Relaxed structures from a DFT study of N at the coincidence interface of Ru(0001) with Ti-terminated TiN(111)

They can include metastable forms and reference structures, such as a clean host or a free molecule. Learned potentials proposed many of the starting structures, and made any amorphous part.

A slab (N40Ru96Ti52, net moment 7.9 μB), relaxed in r2SCAN with the first 42 atoms held:
188
Lattice="10.8172 0 0 -5.4086 9.368 0 0 0 33.02" pbc="T T F"
N 9.146 0.509 12.517
N 1.241 1.209 12.483
N 4.123 1.935 12.506
N 7.038 2.648 12.53
N -0.829 3.342 12.506
N 2.091 4.081 12.517
N 4.997 4.837 12.53
N -2.904 5.509 12.53
N 5.836 7.718 12.506
N -2.106 8.404 12.517
N 0.021 6.216 12.559
N 2.923 7.017 12.559
N 0.777 9.129 12.559
Ti 0.005 0.037 13.664
Ti 2.873 0.724 13.664
Ti 5.772 1.468 13.702
Ti 8.705 2.208 13.712
Ti 0.844 2.865 13.664
Ti 3.782 3.613 13.712
Ti 6.649 4.331 13.696
Ti -1.25 5.003 13.702
Ti 1.758 5.74 13.688
Ti 4.608 6.523 13.702
Ti -3.357 7.173 13.712
Ti -0.503 7.863 13.688
Ti 2.466 8.76 13.688
Ru 1.241 1.209 15.93
Ru 3.972 1.2 15.915
Ru 6.758 1.179 15.923
Ru 9.415 1.167 15.922
Ru 2.525 3.518 15.922
Ru 5.323 3.512 15.897
Ru -0.117 3.578 15.915
Ru 8.022 3.593 15.897
Ru 3.865 5.813 15.923
Ru 6.602 5.89 15.897
Ru -1.492 6.002 15.923
Ru 5.276 8.216 15.915
Ru -2.811 8.309 15.922
Ru 1.175 5.907 16.024
Ru 2.613 8.171 16.024
Ru -0.067 8.285 16.024
N 5.401 3.127 5.34
Ti 5.79 1.553 6.411
Ti 3.842 3.584 6.412
Ti 6.571 4.256 6.409
Ti 10.809 0.004 6.501
Ti 2.904 0.725 6.519
Ti 8.734 2.167 6.518
Ti 0.841 2.888 6.504
Ti -1.264 5.042 6.504
Ti 1.669 5.773 6.509
Ti 4.567 6.497 6.519
Ti -3.348 7.199 6.504
Ti -0.428 7.946 6.509
Ti 2.482 8.672 6.508
N 4.563 0.249 7.619
N 7.478 0.976 7.617
N -0.42 1.692 7.61
N 2.497 2.407 7.612
N 8.313 3.842 7.614
N 0.417 4.572 7.611
N 3.327 5.301 7.619
N 6.228 6.009 7.615
N -1.673 6.724 7.611
N 1.237 7.461 7.615
N 4.147 8.177 7.615
N -3.75 8.888 7.61
N 5.4 3.133 7.78
Ti 9.153 0.494 8.828
Ti 1.238 1.198 8.82
Ti 4.139 1.91 8.841
Ti 7.084 2.645 8.839
Ti -0.82 3.369 8.828
Ti 2.098 4.089 8.803
Ti 4.978 4.837 8.84
Ti -2.93 5.514 8.803
Ti -0.004 6.252 8.827
Ti 2.897 6.995 8.836
Ti 5.809 7.703 8.83
Ti -2.1 8.395 8.827
Ti 0.816 9.152 8.812
N 10.809 0.006 10.075
N 2.904 0.723 10.072
N 5.812 1.446 10.086
N 8.728 2.167 10.078
N 0.83 2.894 10.067
N 3.735 3.62 10.08
N 6.652 4.333 10.084
N -1.254 5.046 10.076
N 1.66 5.776 10.085
N 4.569 6.503 10.085
N -3.331 7.202 10.073
N -0.422 7.931 10.085
N 2.48 8.66 10.088
Ti 4.564 0.239 11.335
Ti 7.463 0.964 11.333
Ti -0.431 1.68 11.321
Ti 2.481 2.425 11.323
Ti 5.387 3.138 11.32
Ti 8.317 3.837 11.325
Ti 0.418 4.571 11.331
Ti 3.326 5.305 11.333
Ti 6.254 6.021 11.325
Ti -1.665 6.718 11.329
Ti 4.152 8.18 11.333
Ti -3.741 8.898 11.322
Ti 1.239 7.455 11.358
Ru -0.113 2.003 18.044
Ru 2.601 1.983 18.045
Ru 6.647 4.332 18.031
Ru -4.181 9.01 18.045
Ru 5.324 1.984 18.056
Ru 8.02 2.008 18.055
Ru 1.228 4.332 18.074
Ru 3.948 4.305 18.056
Ru -1.475 4.36 18.056
Ru 2.587 6.647 18.111
Ru -2.844 6.682 18.056
Ru -0.135 6.691 18.111
Ru 5.275 6.652 18.056
Ru -1.461 9.025 18.074
Ru 1.264 9.026 18.11
Ru 3.949 9.007 18.073
Ru 1.239 1.209 20.157
Ru 3.947 1.216 20.17
Ru 6.659 1.222 20.176
Ru 9.358 1.213 20.168
Ru 2.592 3.543 20.168
Ru 5.301 3.547 20.167
Ru -0.122 3.551 20.17
Ru 7.999 3.557 20.167
Ru -1.483 5.896 20.176
Ru 1.231 5.887 20.196
Ru 3.949 5.875 20.176
Ru 6.641 5.889 20.167
Ru -2.824 8.238 20.168
Ru -0.115 8.245 20.196
Ru 2.6 8.231 20.196
Ru 5.299 8.227 20.169
Ru -0.113 1.991 22.329
Ru 2.588 1.988 22.329
Ru 5.294 1.99 22.333
Ru 8.002 1.992 22.333
Ru -1.468 4.334 22.333
Ru 1.236 4.329 22.33
Ru 3.94 4.328 22.333
Ru 6.645 4.332 22.322
Ru -2.823 6.678 22.333
Ru -0.118 6.674 22.333
Ru 2.59 6.672 22.333
Ru 5.292 6.674 22.333
Ru -4.174 9.019 22.329
Ru -1.471 9.019 22.33
Ru 1.238 9.019 22.333
Ru 3.945 9.018 22.331
Ru 1.237 1.209 24.471
Ru 3.94 1.21 24.47
Ru 6.645 1.211 24.468
Ru 9.351 1.209 24.469
Ru -0.116 3.55 24.47
Ru 2.588 3.551 24.469
Ru 5.294 3.552 24.468
Ru 7.996 3.552 24.468
Ru -1.47 5.893 24.468
Ru 1.236 5.892 24.472
Ru 3.942 5.893 24.468
Ru 6.645 5.892 24.468
Ru -2.82 8.237 24.469
Ru -0.117 8.236 24.472
Ru 2.59 8.236 24.472
Ru 5.294 8.236 24.47
Ru -0.116 1.99 26.514
Ru 2.591 1.992 26.514
Ru 5.295 1.993 26.515
Ru 7.998 1.992 26.515
Ru -1.47 4.332 26.515
Ru 1.236 4.333 26.513
Ru 3.943 4.332 26.515
Ru 6.646 4.333 26.514
Ru -2.819 6.673 26.515
Ru -0.116 6.676 26.513
Ru 2.588 6.672 26.513
Ru 5.296 6.672 26.515
Ru -4.17 9.015 26.515
Ru -1.466 9.017 26.514
Ru 1.24 9.016 26.513
Ru 3.942 9.016 26.513

A slab (N40Ru96Ti52, net moment 8.2 μB), relaxed in r2SCAN with the first 42 atoms held:
188
Lattice="10.8172 0 0 -5.4086 9.368 0 0 0 33.02" pbc="T T F"
N 9.146 0.509 12.517
N 1.241 1.209 12.483
N 4.123 1.935 12.506
N 7.038 2.648 12.53
N -0.829 3.342 12.506
N 2.091 4.081 12.517
N 4.997 4.837 12.53
N -2.904 5.509 12.53
N 5.836 7.718 12.506
N -2.106 8.404 12.517
N 0.021 6.216 12.559
N 2.923 7.017 12.559
N 0.777 9.129 12.559
Ti 0.005 0.037 13.664
Ti 2.873 0.724 13.664
Ti 5.772 1.468 13.702
Ti 8.705 2.208 13.712
Ti 0.844 2.865 13.664
Ti 3.782 3.613 13.712
Ti 6.649 4.331 13.696
Ti -1.25 5.003 13.702
Ti 1.758 5.74 13.688
Ti 4.608 6.523 13.702
Ti -3.357 7.173 13.712
Ti -0.503 7.863 13.688
Ti 2.466 8.76 13.688
Ru 1.241 1.209 15.93
Ru 3.972 1.2 15.915
Ru 6.758 1.179 15.923
Ru 9.415 1.167 15.922
Ru 2.525 3.518 15.922
Ru 5.323 3.512 15.897
Ru -0.117 3.578 15.915
Ru 8.022 3.593 15.897
Ru 3.865 5.813 15.923
Ru 6.602 5.89 15.897
Ru -1.492 6.002 15.923
Ru 5.276 8.216 15.915
Ru -2.811 8.309 15.922
Ru 1.175 5.907 16.024
Ru 2.613 8.171 16.024
Ru -0.067 8.285 16.024
Ti 10.809 0.004 6.503
Ti 2.908 0.729 6.503
Ti 5.819 1.448 6.503
Ti 8.728 2.169 6.502
Ti 0.822 2.892 6.503
Ti 3.737 3.612 6.502
Ti 6.649 4.332 6.5
Ti -1.256 5.053 6.503
Ti 1.656 5.774 6.507
Ti 4.567 6.492 6.503
Ti -3.335 7.213 6.502
Ti -0.422 7.934 6.507
Ti 2.487 8.654 6.507
N 4.569 0.247 7.622
N 7.478 0.968 7.622
N -0.425 1.688 7.617
N 2.49 2.411 7.617
N 5.4 3.132 7.618
N 8.313 3.849 7.618
N 0.41 4.572 7.622
N 3.322 5.295 7.622
N 6.236 6.013 7.618
N -1.669 6.731 7.622
N 1.241 7.454 7.625
N 4.152 8.175 7.622
N -3.75 8.894 7.617
Ti 9.142 0.491 8.828
Ti 1.241 1.209 8.821
Ti 4.154 1.928 8.83
Ti 7.062 2.649 8.828
Ti -0.838 3.372 8.83
Ti 2.078 4.093 8.828
Ti 4.987 4.816 8.828
Ti -2.917 5.53 8.828
Ti -0.003 6.252 8.837
Ti 2.904 6.977 8.837
Ti 5.816 7.695 8.83
Ti -2.088 8.41 8.828
Ti 0.822 9.133 8.837
N 10.809 0.006 10.068
N 2.907 0.728 10.069
N 5.812 1.45 10.081
N 8.722 2.166 10.074
N 0.824 2.892 10.069
N 3.738 3.619 10.075
N 6.649 4.331 10.078
N -1.254 5.047 10.081
N 1.66 5.777 10.089
N 4.572 6.498 10.081
N -3.329 7.209 10.075
N -0.421 7.93 10.089
N 2.484 8.656 10.089
Ti 4.563 0.242 11.335
Ti 7.467 0.97 11.333
Ti -0.428 1.68 11.323
Ti 2.484 2.418 11.323
Ti 5.387 3.137 11.324
Ti 8.314 3.835 11.324
Ti 0.416 4.57 11.335
Ti 3.329 5.304 11.333
Ti 6.246 6.022 11.325
Ti -1.666 6.72 11.332
Ti 4.15 8.183 11.334
Ti -3.742 8.895 11.323
Ti 1.241 7.454 11.361
Ru -0.113 2.002 18.044
Ru 2.602 1.983 18.044
Ru 6.648 4.33 18.038
Ru -4.18 9.01 18.042
Ru 5.325 1.983 18.056
Ru 8.02 2.009 18.057
Ru 1.229 4.332 18.073
Ru 3.949 4.305 18.053
Ru -1.475 4.36 18.052
Ru 2.589 6.647 18.112
Ru -2.84 6.683 18.063
Ru -0.135 6.691 18.112
Ru 5.275 6.654 18.064
Ru -1.461 9.024 18.074
Ru 1.265 9.026 18.109
Ru 3.95 9.007 18.074
Ru 1.239 1.209 20.155
Ru 3.951 1.214 20.169
Ru 6.66 1.222 20.177
Ru 9.356 1.211 20.167
Ru 2.592 3.542 20.166
Ru 5.303 3.543 20.17
Ru -0.12 3.55 20.167
Ru 8 3.554 20.171
Ru -1.48 5.898 20.18
Ru 1.233 5.89 20.195
Ru 3.947 5.877 20.18
Ru 6.643 5.889 20.156
Ru -2.82 8.239 20.172
Ru -0.114 8.244 20.198
Ru 2.602 8.231 20.197
Ru 5.297 8.229 20.173
Ru -0.112 1.991 22.321
Ru 2.589 1.987 22.321
Ru 5.296 1.991 22.337
Ru 8.002 1.994 22.338
Ru -1.465 4.333 22.316
Ru 1.238 4.329 22.323
Ru 3.942 4.327 22.316
Ru 6.647 4.332 22.32
Ru -2.821 6.679 22.331
Ru -0.118 6.674 22.338
Ru 2.594 6.671 22.338
Ru 5.292 6.675 22.331
Ru -4.172 9.019 22.312
Ru -1.471 9.018 22.335
Ru 1.24 9.018 22.338
Ru 3.948 9.017 22.336
Ru 6.647 5.891 24.41
Ru 1.238 1.218 24.464
Ru 3.943 1.208 24.468
Ru 6.647 1.212 24.47
Ru 9.35 1.208 24.468
Ru -0.107 3.545 24.464
Ru 2.582 3.546 24.463
Ru 5.304 3.553 24.481
Ru 7.99 3.553 24.481
Ru -1.473 5.899 24.481
Ru 1.238 5.893 24.47
Ru 3.949 5.897 24.481
Ru -2.815 8.229 24.482
Ru -0.117 8.235 24.474
Ru 2.593 8.234 24.475
Ru 5.293 8.228 24.483
Ru -0.115 1.99 26.511
Ru 2.591 1.991 26.512
Ru 5.303 2.004 26.523
Ru 7.992 2.004 26.524
Ru -1.406 4.296 26.504
Ru 1.238 4.332 26.51
Ru 3.882 4.295 26.504
Ru -0.128 6.675 26.521
Ru 2.605 6.671 26.52
Ru -1.473 9.005 26.521
Ru 1.24 9.016 26.512
Ru 3.95 9.002 26.521
Ru -4.169 9.085 26.504
Ru 6.647 4.24 26.579
Ru -2.741 6.719 26.578
Ru 5.219 6.718 26.581
N 6.649 5.891 27.549
